Relaxed crystal structures

C3N4 (P1), relaxed in r2SCAN+rVV10:
{"group": "P1", "cell": {"a": 6.917, "b": 6.923, "c": 4.03, "alpha": 63.19, "beta": 93.5, "gamma": 120.43}, "sites": [["N", "1a", 0, 0, 0], ["C", "1a", 0.1078, 0.2144, 0.0476], ["C", "1a", 0.0884, 0.845, 0.1208], ["C", "1a", 0.7924, 0.9244, 0.8854], ["N", "1a", 0.3184, 0.3023, 0.1055], ["N", "1a", -0.0093, 0.3161, 1.0472], ["N", "1a", 0.3032, 0.9402, 0.1587], ["N", "1a", 0.6873, 0.0454, 0.8545], ["N", "1a", 0.9473, 0.6047, 0.1908], ["N", "1a", 0.7094, 0.7275, 0.815], ["C", "1a", 0.4167, 0.183, 0.0887], ["C", "1a", 0.7845, 0.2192, 0.9733], ["C", "1a", 0.7787, 0.5671, 0.006], ["N", "1a", 0.6571, 0.3214, 0.0143]]}

PbCN2 (R3), relaxed in r2SCAN+rVV10:
{"group": "R3", "cell": {"a": 13.126, "c": 3.489}, "sites": [["Pb", "9b", 0.3475, 0.1744, 0.833], ["N", "9b", 0.1962, 0.9832, -0.0354], ["C", "9b", 0.0973, 0.9915, -0.0159], ["N", "9b", 0.1087, 0.1, -0.0091]]}

PbCd(CN2)2 (I-42d), relaxed in r2SCAN+rVV10:
{"group": "I-42d", "cell": {"a": 8.154, "c": 7.223}, "sites": [["Cd", "4a", 0, 0, 0], ["Pb", "4b", 0, 0, 0.5], ["C", "8d", 0.2139, 0.25, 0.125], ["N", "16e", 0.2145, 0.1007, 0.1493]]}

TlIn(CN2)2 (I-42d), relaxed in r2SCAN+rVV10:
{"group": "I-42d", "cell": {"a": 8.464, "c": 7.555}, "sites": [["In", "4a", 0, 0, 0], ["Tl", "4b", 0, 0, 0.5], ["C", "8d", 0.1881, 0.25, 0.125], ["N", "16e", 0.1909, 0.1053, 0.1363]]}

TlIn(CN2)2 (R-3m), relaxed in r2SCAN+rVV10:
{"group": "R-3m", "cell": {"a": 3.495, "c": 33.186}, "sites": [["In", "3a", 0, 0, 0], ["Tl", "3b", 0, 0, 0.5], ["N", "6c", 0, 0, 0.6995], ["C", "6c", 0, 0, 0.7385], ["N", "6c", 0, 0, 0.7741]]}

CdCN2 (P-6m2), relaxed in r2SCAN+rVV10:
{"group": "P-6m2", "cell": {"a": 3.4, "c": 5.134}, "sites": [["Cd", "1a", 0, 0, 0], ["C", "1d", "1/3", "2/3", 0.5], ["N", "2h", "1/3", "2/3", 0.2613]]}

CdCN2 (P63/mmc), relaxed in r2SCAN+rVV10:
{"group": "P6_3/mmc", "cell": {"a": 3.522, "c": 9.712}, "sites": [["Cd", "2a", 0, 0, 0], ["C", "2c", "1/3", "2/3", 0.25], ["N", "4f", "1/3", "2/3", 0.1236]]}

CdCN2 (R3m), relaxed in r2SCAN+rVV10:
{"group": "R3m", "cell": {"a": 3.495, "c": 73.799}, "sites": [["Cd", "3a", 0, 0, 0.6667], ["Cd", "3a", 0, 0, 0.401], ["Cd", "3a", 0, 0, 0.1337], ["Cd", "3a", 0, 0, 0.8664], ["Cd", "3a", 0, 0, 0.5991], ["C", "3a", 0, 0, 0.0346], ["C", "3a", 0, 0, 0.7673], ["C", "3a", 0, 0, 0.5], ["C", "3a", 0, 0, 0.2327], ["C", "3a", 0, 0, 0.9655], ["N", "3a", 0, 0, 0.018], ["N", "3a", 0, 0, 0.0512], ["N", "3a", 0, 0, 0.7507], ["N", "3a", 0, 0, 0.7839], ["N", "3a", 0, 0, 0.4834], ["N", "3a", 0, 0, 0.5167], ["N", "3a", 0, 0, 0.2161], ["N", "3a", 0, 0, 0.2494], ["N", "3a", 0, 0, 0.9488], ["N", "3a", 0, 0, 0.9821]]}

CdCN2 (R3), relaxed in r2SCAN+rVV10:
{"group": "R3", "cell": {"a": 12.647, "c": 3.496}, "sites": [["Cd", "9b", 0.3126, 0.1353, 0.833], ["N", "9b", 0.1663, 0.9265, 0.005], ["C", "9b", 0.0807, 0.9582, 0.0181], ["N", "9b", 0.1223, 0.0817, 0.0197]]}
